Relaxed structures from a DFT study of the Ge vacancy at the Lomer edge dislocation in Ge (Fd-3m)

They can include metastable forms and reference structures, such as a clean host or a free molecule. Learned potentials proposed many of the starting structures, and made any amorphous part.

The defect in the dipole's cell (Ge559, charge -2), relaxed in r2SCAN:
559
Lattice="19.962 -20.1924 -2.0262 19.9653 20.1924 1.9898 0 0 16.0607" pbc="T T T"
Ge 20.039 -18.036 -0.019
Ge 18.16 -16.55 -0.019
Ge 22.145 -16.592 -0.022
Ge 20.484 -12.266 -0.018
Ge 24.495 -12.269 -0.024
Ge 16.583 -12.206 -0.013
Ge 12.655 -12.085 -0.01
Ge 14.661 -10.756 -0.01
Ge 18.555 -10.784 -0.013
Ge 22.495 -10.815 -0.021
Ge 26.566 -10.847 -0.026
Ge 8.649 -6.781 -0.005
Ge 12.656 -6.762 -0.007
Ge 16.561 -6.549 0.013
Ge 20.403 -6.467 -0.013
Ge 24.434 -6.452 -0.029
Ge 28.566 -6.324 -0.037
Ge 32.657 -6.308 -0.033
Ge 10.647 -5.478 -0.006
Ge 6.787 -5.27 -0.005
Ge 14.522 -5.247 -0.002
Ge 18.403 -4.97 0.037
Ge 22.35 -5.023 -0.012
Ge 26.421 -4.977 -0.031
Ge 34.817 -4.96 -0.032
Ge 30.609 -4.779 -0.029
Ge 9.405 -1.312 -0.008
Ge 11.898 -1.312 -0.01
Ge 5.638 -0.824 -0.004
Ge 15.671 -0.806 -0.008
Ge 19.687 -0.768 -0.004
Ge 1.603 -0.749 -0.003
Ge 23.707 -0.731 0.019
Ge 37.488 -0.694 -0.036
Ge 27.81 -0.563 -0.018
Ge 33.381 -0.556 -0.031
Ge 19.68 -19.447 1.989
Ge 22.327 -15.156 1.987
Ge 18.347 -15.132 1.99
Ge 20.386 -13.696 1.988
Ge 24.418 -13.737 1.984
Ge 16.508 -13.581 1.993
Ge 10.644 -9.43 1.998
Ge 14.673 -9.408 1.996
Ge 18.565 -9.383 1.993
Ge 22.499 -9.358 1.985
Ge 26.568 -9.342 1.981
Ge 30.605 -9.337 1.977
Ge 8.623 -8.118 2.001
Ge 12.658 -8.099 1.998
Ge 16.599 -7.953 1.999
Ge 20.493 -7.9 1.993
Ge 24.504 -7.911 1.985
Ge 28.586 -7.83 1.979
Ge 10.663 -4.172 2.001
Ge 6.883 -3.904 2.003
Ge 14.461 -3.874 2.003
Ge 22.186 -3.565 1.976
Ge 26.293 -3.523 1.965
Ge 34.95 -3.495 1.976
Ge 30.606 -3.238 1.975
Ge 8.888 -2.598 2.003
Ge 12.438 -2.596 2
Ge 5.198 -2.223 2.004
Ge 16.146 -2.184 2.008
Ge 24.141 -2.126 2.049
Ge 37.148 -2.114 1.972
Ge 28.242 -1.984 1.985
Ge 32.976 -1.975 1.976
Ge 8.271 1.973 2.002
Ge 13.008 1.974 1.997
Ge 4.1 2.112 2.005
Ge 17.124 2.168 1.996
Ge 25.107 2.156 2.026
Ge 36.05 2.221 1.974
Ge 28.807 2.585 1.985
Ge 32.363 2.597 1.98
Ge 10.64 3.236 1.998
Ge 6.297 3.494 2.001
Ge 14.951 3.523 1.982
Ge 19.065 3.617 1.967
Ge 26.779 3.861 1.99
Ge 34.367 3.902 1.976
Ge 30.582 4.164 1.979
Ge 8.615 7.826 1.998
Ge 12.66 7.83 1.994
Ge 16.737 7.922 1.992
Ge 20.753 7.899 1.994
Ge 24.644 7.942 1.993
Ge 28.586 8.09 1.984
Ge 10.64 9.336 1.996
Ge 14.674 9.349 1.993
Ge 18.748 9.36 1.991
Ge 22.682 9.38 1.988
Ge 26.571 9.397 1.987
Ge 30.6 9.421 1.982
Ge 24.739 13.577 1.986
Ge 16.828 13.737 1.993
Ge 20.861 13.693 1.99
Ge 22.901 15.128 1.988
Ge 18.92 15.154 1.99
Ge 18.297 -3.486 2.053
Ge 20.192 -1.938 2.14
Ge 22.938 3.447 2.077
Ge 20.99 1.94 2.152
Ge 20.04 -18.036 3.997
Ge 18.16 -16.551 3.997
Ge 22.146 -16.592 3.994
Ge 20.485 -12.265 3.996
Ge 24.495 -12.268 3.991
Ge 16.584 -12.207 4
Ge 12.656 -12.085 4.001
Ge 14.662 -10.756 4
Ge 18.556 -10.785 3.998
Ge 22.495 -10.813 3.992
Ge 26.566 -10.846 3.989
Ge 8.649 -6.781 4.007
Ge 12.655 -6.763 4.003
Ge 16.551 -6.565 4
Ge 20.415 -6.46 3.994
Ge 24.43 -6.439 3.99
Ge 28.561 -6.315 3.988
Ge 32.655 -6.305 3.985
Ge 10.648 -5.479 4.006
Ge 6.786 -5.27 4.008
Ge 14.521 -5.249 4.002
Ge 18.392 -5 3.996
Ge 22.353 -4.998 3.992
Ge 26.418 -4.962 3.99
Ge 34.817 -4.959 3.983
Ge 30.608 -4.773 3.987
Ge 9.422 -1.302 4.006
Ge 11.923 -1.299 4.007
Ge 5.64 -0.824 4.011
Ge 15.76 -0.757 4.001
Ge 1.605 -0.748 4.013
Ge 23.525 -0.731 3.994
Ge 37.489 -0.694 3.979
Ge 27.8 -0.576 3.989
Ge 33.382 -0.556 3.983
Ge 20.208 0.054 3.994
Ge 7.87 0.553 4.009
Ge 13.472 0.567 4.003
Ge 3.761 0.691 4.013
Ge 25.501 0.685 3.992
Ge 17.627 0.812 3.999
Ge 35.61 0.821 3.981
Ge 29.344 1.284 3.985
Ge 31.839 1.304 3.986
Ge 10.636 4.776 4.005
Ge 6.429 4.958 4.008
Ge 14.829 4.97 4.002
Ge 18.876 5.023 4
Ge 22.845 4.989 3.997
Ge 26.723 5.238 3.989
Ge 34.462 5.265 3.984
Ge 30.596 5.469 3.986
Ge 8.588 6.308 4.007
Ge 12.682 6.316 4.004
Ge 16.807 6.458 4.001
Ge 20.83 6.462 3.998
Ge 24.691 6.552 3.992
Ge 28.588 6.753 3.988
Ge 32.595 6.771 3.985
Ge 26.582 10.746 3.992
Ge 18.751 10.814 3.999
Ge 22.69 10.781 3.994
Ge 14.677 10.851 4.002
Ge 24.663 12.201 3.992
Ge 16.751 12.268 4
Ge 20.762 12.263 3.996
Ge 12.667 12.368 4.003
Ge 23.088 16.548 3.995
Ge 19.103 16.59 3.998
Ge 21.209 18.034 3.995
Ge 20.987 1.944 5.836
Ge 18.296 -3.483 5.936
Ge 24.142 -2.124 5.941
Ge 20.193 -1.934 5.854
Ge 22.937 3.448 5.919
Ge 19.68 -19.447 6.005
Ge 22.327 -15.156 6.002
Ge 18.347 -15.131 6.004
Ge 20.386 -13.696 6.002
Ge 24.419 -13.737 5.998
Ge 16.508 -13.581 6.007
Ge 10.644 -9.431 6.01
Ge 14.673 -9.408 6.005
Ge 18.565 -9.384 6.003
Ge 22.5 -9.358 6
Ge 26.568 -9.342 5.997
Ge 30.605 -9.336 5.996
Ge 8.623 -8.118 6.013
Ge 12.658 -8.1 6.008
Ge 16.599 -7.953 6
Ge 20.492 -7.9 5.997
Ge 24.505 -7.911 5.996
Ge 28.586 -7.829 5.997
Ge 10.66 -4.174 6.013
Ge 6.882 -3.905 6.014
Ge 14.46 -3.875 6.003
Ge 22.187 -3.562 6.007
Ge 26.292 -3.521 6.014
Ge 34.951 -3.495 5.991
Ge 30.605 -3.235 5.997
Ge 8.887 -2.598 6.009
Ge 12.436 -2.598 6.013
Ge 5.198 -2.224 6.018
Ge 16.144 -2.184 5.993
Ge 37.149 -2.114 5.987
Ge 28.242 -1.983 5.993
Ge 32.976 -1.975 5.989
Ge 8.272 1.972 6.017
Ge 13.009 1.975 6.009
Ge 4.101 2.112 6.02
Ge 17.126 2.171 6.001
Ge 25.105 2.156 5.958
Ge 36.05 2.22 5.989
Ge 28.806 2.583 5.987
Ge 32.362 2.596 5.992
Ge 10.641 3.238 6.013
Ge 6.298 3.494 6.016
Ge 14.951 3.525 6.023
Ge 19.067 3.622 6.036
Ge 26.778 3.86 5.987
Ge 34.366 3.901 5.991
Ge 30.579 4.162 5.991
Ge 8.615 7.827 6.015
Ge 12.66 7.832 6.013
Ge 16.737 7.922 6.01
Ge 20.753 7.899 6
Ge 24.643 7.942 5.991
Ge 28.586 8.089 5.994
Ge 10.64 9.338 6.014
Ge 14.674 9.349 6.011
Ge 18.748 9.36 6.008
Ge 22.682 9.38 5.998
Ge 26.571 9.397 5.996
Ge 30.6 9.42 5.993
Ge 24.739 13.576 5.999
Ge 16.828 13.737 6.008
Ge 20.861 13.694 6.004
Ge 22.901 15.128 6.002
Ge 18.921 15.154 6.005
Ge 22.835 4.944 7.942
Ge 20.042 -18.036 8.012
Ge 22.147 -16.591 8.009
Ge 18.163 -16.55 8.012
Ge 20.484 -12.265 8.01
Ge 24.495 -12.268 8.007
Ge 16.583 -12.207 8.013
Ge 12.655 -12.085 8.014
Ge 14.66 -10.756 8.011
Ge 18.555 -10.784 8.009
Ge 22.495 -10.814 8.005
Ge 26.566 -10.847 8.005
Ge 8.645 -6.788 8.023
Ge 12.654 -6.764 8.014
Ge 16.56 -6.548 7.985
Ge 20.402 -6.466 8.002
Ge 24.433 -6.45 8.008
Ge 28.565 -6.321 8.012
Ge 32.656 -6.305 8.002
Ge 10.644 -5.483 8.019
Ge 6.786 -5.272 8.021
Ge 14.52 -5.247 8.008
Ge 18.403 -4.968 7.956
Ge 22.349 -5.021 7.997
Ge 26.42 -4.976 8.01
Ge 34.817 -4.959 7.998
Ge 30.608 -4.777 8
Ge 9.404 -1.313 8.02
Ge 11.898 -1.311 8.021
Ge 5.638 -0.825 8.027
Ge 15.671 -0.805 8.007
Ge 19.689 -0.762 7.996
Ge 1.603 -0.749 8.028
Ge 23.706 -0.728 7.969
Ge 37.489 -0.694 7.994
Ge 27.81 -0.562 7.998
Ge 33.381 -0.556 7.997
Ge 7.866 0.553 8.024
Ge 13.431 0.557 8.015
Ge 3.76 0.691 8.028
Ge 17.539 0.72 7.992
Ge 21.554 0.765 7.977
Ge 25.569 0.803 7.994
Ge 35.61 0.821 7.996
Ge 29.346 1.304 8
Ge 31.841 1.307 8
Ge 10.638 4.776 8.021
Ge 6.429 4.959 8.024
Ge 14.829 4.976 8.026
Ge 18.882 5.052 8.025
Ge 26.721 5.235 7.99
Ge 34.462 5.265 7.998
Ge 30.596 5.469 7.997
Ge 8.588 6.308 8.023
Ge 12.681 6.32 8.026
Ge 16.802 6.469 8.028
Ge 20.848 6.467 8.007
Ge 24.677 6.53 7.972
Ge 28.586 6.752 7.998
Ge 32.595 6.772 7.997
Ge 26.583 10.746 8.001
Ge 18.752 10.815 8.014
Ge 22.692 10.78 8.005
Ge 14.677 10.852 8.019
Ge 24.664 12.201 8.005
Ge 16.752 12.269 8.016
Ge 20.764 12.264 8.01
Ge 12.667 12.369 8.02
Ge 23.089 16.547 8.01
Ge 19.104 16.59 8.013
Ge 21.21 18.033 8.01
Ge 19.68 -19.446 10.02
Ge 22.328 -15.155 10.017
Ge 18.349 -15.13 10.02
Ge 20.387 -13.694 10.018
Ge 24.419 -13.737 10.014
Ge 16.511 -13.578 10.023
Ge 10.642 -9.434 10.025
Ge 14.674 -9.402 10.011
Ge 18.559 -9.386 10.016
Ge 22.495 -9.36 10.013
Ge 26.568 -9.346 10.015
Ge 30.604 -9.337 10.014
Ge 8.614 -8.132 10.029
Ge 12.656 -8.099 10.022
Ge 16.602 -7.943 9.999
Ge 20.485 -7.903 10.01
Ge 24.502 -7.918 10.013
Ge 28.586 -7.834 10.015
Ge 10.643 -4.18 10.028
Ge 6.872 -3.91 10.03
Ge 14.428 -3.896 10.023
Ge 18.177 -3.632 10.014
Ge 22.152 -3.6 10.011
Ge 26.26 -3.503 10.009
Ge 34.946 -3.495 10.006
Ge 30.597 -3.24 10.008
Ge 8.873 -2.602 10.027
Ge 12.417 -2.605 10.028
Ge 5.193 -2.225 10.033
Ge 16.104 -2.207 10.015
Ge 20.046 -2.147 10.016
Ge 24.064 -2.107 10.002
Ge 37.145 -2.114 10.002
Ge 28.224 -1.971 10.009
Ge 32.97 -1.973 10.005
Ge 8.274 1.97 10.032
Ge 13.018 1.969 10.024
Ge 4.102 2.111 10.036
Ge 17.18 2.112 10.013
Ge 21.2 2.139 10.01
Ge 25.141 2.2 10.006
Ge 36.055 2.22 10.004
Ge 28.828 2.597 10.008
Ge 32.372 2.595 10.007
Ge 10.646 3.237 10.028
Ge 6.3 3.494 10.031
Ge 14.984 3.501 10.024
Ge 19.095 3.601 10.019
Ge 23.067 3.625 10.014
Ge 26.816 3.889 10.009
Ge 34.374 3.903 10.007
Ge 30.601 4.172 10.009
Ge 8.615 7.827 10.031
Ge 12.66 7.834 10.031
Ge 16.737 7.929 10.031
Ge 20.763 7.903 10.013
Ge 24.638 7.928 9.988
Ge 28.586 8.087 10.006
Ge 10.64 9.338 10.032
Ge 14.673 9.353 10.031
Ge 18.752 9.36 10.02
Ge 22.689 9.382 10.012
Ge 26.566 9.388 10
Ge 30.599 9.42 10.006
Ge 24.74 13.574 10.013
Ge 16.829 13.737 10.024
Ge 20.862 13.692 10.019
Ge 22.902 15.126 10.017
Ge 18.922 15.153 10.02
Ge 20.042 -18.036 12.027
Ge 22.147 -16.591 12.024
Ge 18.163 -16.55 12.027
Ge 20.482 -12.263 12.026
Ge 24.493 -12.268 12.021
Ge 16.582 -12.203 12.031
Ge 12.664 -12.073 12.034
Ge 26.567 -10.853 12.019
Ge 18.553 -10.78 12.029
Ge 22.492 -10.813 12.022
Ge 14.671 -10.737 12.032
Ge 8.639 -6.792 12.035
Ge 12.644 -6.77 12.033
Ge 16.521 -6.602 12.03
Ge 20.394 -6.486 12.024
Ge 24.423 -6.452 12.021
Ge 28.552 -6.312 12.018
Ge 32.652 -6.305 12.016
Ge 10.636 -5.487 12.034
Ge 6.781 -5.274 12.038
Ge 14.508 -5.259 12.033
Ge 18.355 -5.052 12.026
Ge 22.333 -5.027 12.024
Ge 26.397 -4.957 12.02
Ge 34.814 -4.959 12.013
Ge 30.601 -4.774 12.017
Ge 9.4 -1.314 12.036
Ge 11.893 -1.314 12.036
Ge 5.636 -0.826 12.041
Ge 15.659 -0.82 12.03
Ge 1.603 -0.749 12.043
Ge 19.681 -0.749 12.025
Ge 23.716 -0.71 12.025
Ge 37.488 -0.694 12.01
Ge 27.815 -0.56 12.02
Ge 33.381 -0.556 12.013
Ge 7.865 0.552 12.039
Ge 13.428 0.554 12.033
Ge 3.759 0.691 12.043
Ge 17.528 0.704 12.028
Ge 21.561 0.745 12.027
Ge 25.584 0.816 12.023
Ge 35.611 0.821 12.011
Ge 29.351 1.307 12.017
Ge 31.845 1.309 12.017
Ge 10.643 4.774 12.035
Ge 6.431 4.958 12.039
Ge 14.849 4.958 12.032
Ge 18.913 5.027 12.029
Ge 22.889 5.043 12.027
Ge 26.737 5.25 12.02
Ge 34.466 5.267 12.015
Ge 30.608 5.477 12.018
Ge 8.592 6.306 12.037
Ge 12.694 6.309 12.034
Ge 16.822 6.453 12.032
Ge 20.854 6.483 12.028
Ge 24.723 6.593 12.023
Ge 28.601 6.762 12.019
Ge 32.605 6.781 12.017
Ge 26.571 10.724 12.021
Ge 18.756 10.813 12.03
Ge 22.696 10.777 12.024
Ge 14.675 10.858 12.034
Ge 24.666 12.198 12.021
Ge 16.754 12.268 12.031
Ge 20.767 12.261 12.026
Ge 12.665 12.37 12.035
Ge 23.084 16.546 12.025
Ge 19.1 16.59 12.028
Ge 21.206 18.033 12.025
Ge 19.68 -19.447 14.035
Ge 22.326 -15.155 14.032
Ge 18.346 -15.13 14.035
Ge 20.385 -13.694 14.033
Ge 24.418 -13.737 14.029
Ge 16.508 -13.578 14.038
Ge 10.645 -9.429 14.046
Ge 18.56 -9.386 14.041
Ge 22.496 -9.36 14.032
Ge 26.569 -9.347 14.023
Ge 30.607 -9.342 14.019
Ge 8.623 -8.117 14.049
Ge 12.659 -8.097 14.046
Ge 20.486 -7.904 14.041
Ge 24.503 -7.92 14.028
Ge 28.588 -7.837 14.021
Ge 10.642 -4.181 14.042
Ge 6.872 -3.91 14.046
Ge 14.428 -3.896 14.043
Ge 18.177 -3.633 14.038
Ge 22.151 -3.601 14.035
Ge 26.259 -3.504 14.031
Ge 34.946 -3.495 14.021
Ge 30.597 -3.24 14.025
Ge 8.873 -2.602 14.045
Ge 12.416 -2.606 14.043
Ge 5.192 -2.225 14.049
Ge 16.105 -2.208 14.045
Ge 20.045 -2.147 14.034
Ge 24.063 -2.108 14.047
Ge 37.145 -2.114 14.017
Ge 28.224 -1.971 14.031
Ge 32.971 -1.973 14.021
Ge 8.274 1.97 14.047
Ge 13.018 1.969 14.042
Ge 17.18 2.11 14.043
Ge 21.198 2.138 14.045
Ge 25.141 2.199 14.04
Ge 36.055 2.22 14.019
Ge 28.827 2.597 14.026
Ge 32.373 2.595 14.026
Ge 10.646 3.238 14.043
Ge 6.3 3.493 14.046
Ge 14.984 3.5 14.04
Ge 19.094 3.6 14.041
Ge 23.067 3.623 14.041
Ge 26.816 3.888 14.03
Ge 34.374 3.904 14.023
Ge 30.601 4.172 14.025
Ge 8.617 7.823 14.044
Ge 12.663 7.829 14.038
Ge 16.74 7.927 14.034
Ge 20.764 7.903 14.041
Ge 28.588 8.089 14.032
Ge 10.644 9.331 14.04
Ge 14.675 9.35 14.035
Ge 18.753 9.36 14.039
Ge 22.691 9.383 14.035
Ge 26.568 9.389 14.044
Ge 30.602 9.424 14.028
Ge 24.736 13.572 14.03
Ge 16.827 13.737 14.038
Ge 20.86 13.692 14.035
Ge 22.899 15.126 14.032
Ge 18.92 15.153 14.035
Ge 14.676 -9.401 14.051
Ge 16.603 -7.943 14.06
Ge 4.102 2.111 14.05
Ge 24.639 7.928 14.058
Ge 35.61 0.821 16.026
Ge 29.347 1.303 16.034
Ge 31.841 1.307 16.033
Ge 14.831 4.974 16.039
Ge 18.885 5.049 16.035
Ge 26.723 5.235 16.048
Ge 34.462 5.268 16.03
Ge 30.599 5.473 16.034
Ge 12.683 6.316 16.044
Ge 16.804 6.466 16.037
Ge 20.849 6.466 16.049
Ge 28.588 6.754 16.039
Ge 32.598 6.778 16.03
Ge 26.583 10.746 16.042
Ge 14.678 10.85 16.045
Ge 18.752 10.815 16.046
Ge 22.692 10.78 16.043
Ge 24.665 12.202 16.04
Ge 16.751 12.269 16.045
Ge 20.764 12.263 16.042
Ge 12.668 12.365 16.047
Ge 23.084 16.546 16.04
Ge 19.1 16.589 16.043
Ge 21.206 18.033 16.04
Ge 7.867 0.553 16.055
Ge 13.431 0.557 16.051
Ge 3.76 0.691 16.058
Ge 17.539 0.719 16.065
Ge 21.553 0.758 16.075
Ge 25.569 0.802 16.052
Ge 10.639 4.775 16.051
Ge 22.835 4.943 16.11
Ge 6.429 4.958 16.054
Ge 8.589 6.305 16.052
Ge 24.678 6.53 16.073
